Relaxed point defects in FeMn5Cr6N12 (Cmmm)

Each is one defect in a periodic cell, named by the atoms that it adds and removes. Nearby atoms may have rearranged, and its site needn't be the most stable one. Unless it was free, the lattice is the bulk crystal's, which may come from another functional.

One N vacancy (Cr24Fe4Mn20N47, net moment 0.5 μB), relaxed in r2SCAN:
95
Lattice="2.9085 -4.1686 8.8004 -2.9695 4.1686 8.8208 -5.878 -8.3371 0.0203" pbc="T T T"
Cr -4.393 -6.237 1.468
Cr -1.461 -2.056 1.459
Mn -5.876 -8.337 2.95
N -2.938 -6.292 2.936
Mn -2.944 -4.164 2.943
N -2.952 -2.072 2.948
N -0.007 -2.089 2.937
N -5.886 -6.25 2.957
N -4.417 -8.337 4.444
Cr -4.425 -6.25 4.423
N -4.453 -4.17 4.43
N -1.439 -4.169 4.398
Cr -4.424 -2.085 4.42
Cr -1.484 -2.085 4.41
Cr 1.453 -2.084 4.4
N -1.52 -0.001 4.429
Cr -1.483 2.083 4.409
Mn -2.965 -8.337 5.88
N -2.954 -6.262 5.881
N -5.892 -6.248 5.893
Mn -5.897 -4.166 5.908
Mn -2.959 -4.169 5.907
Mn -0.015 -4.17 5.879
N -2.956 -2.075 5.882
N -0.015 -2.093 5.871
Mn -2.951 0 5.891
Mn -0.026 0 5.884
N -4.388 -8.338 7.322
N -7.327 -4.167 7.325
N -1.447 -4.169 7.318
N 1.452 -4.168 7.337
N -4.383 0.001 7.323
N -1.494 0.001 7.34
Cr -4.443 -10.406 7.37
N -1.494 -8.339 7.355
Cr -4.443 -6.271 7.375
Cr -7.379 -6.232 7.379
Cr -1.509 -6.235 7.362
N -4.428 -4.169 7.423
Cr -4.445 -2.064 7.375
Cr -1.509 -2.105 7.363
N -2.964 -10.364 8.818
Fe -5.892 -8.34 8.839
Mn -2.959 -8.345 8.815
N -2.97 -6.329 8.823
N -5.893 -6.168 8.839
N -0.032 -6.183 8.81
Fe -8.821 -4.169 8.836
Mn -5.905 -4.169 8.822
Mn -0.037 -4.168 8.804
N -5.893 -2.172 8.84
N -0.032 -2.152 8.808
N -2.971 -2.008 8.823
Fe -5.904 0.003 8.832
Mn -2.963 0.008 8.816
N -2.964 2.027 8.818
Fe -3.009 -4.168 8.86
N -4.437 -8.343 10.281
N -1.547 -8.337 10.317
Cr -7.362 -6.269 10.288
Cr -4.423 -6.287 10.277
Cr -1.495 -6.268 10.271
N -7.338 -4.168 10.286
N -1.573 -4.169 10.276
N 1.381 -4.168 10.303
Cr -1.495 -2.068 10.27
Cr 1.449 -2.112 10.259
Cr -4.426 -2.048 10.277
N -4.444 0.007 10.281
N -1.549 0 10.311
N -2.987 -6.229 11.749
Mn -2.967 -4.168 11.749
Mn -0.051 -4.169 11.743
N -2.987 -2.106 11.75
N -0.043 -2.096 11.748
Mn -2.981 0.001 11.748
Mn -5.914 -8.341 11.76
Mn -2.978 -8.338 11.751
N -5.906 -6.214 11.756
Mn -5.921 -4.167 11.763
N -4.416 -8.336 13.221
Cr -4.449 -6.249 13.228
N -4.475 -4.168 13.195
N -1.474 -4.168 13.214
Cr -4.45 -2.086 13.229
Cr -1.515 -2.086 13.218
N -1.538 0.002 13.229
N -2.983 -6.259 14.693
N -5.92 -6.24 14.701
Mn -2.991 -4.169 14.693
N -2.983 -2.073 14.691
N -0.044 -2.098 14.682
Mn -0.056 0.001 14.687
Cr -4.47 -6.27 16.178
Cr -1.536 -2.102 16.17
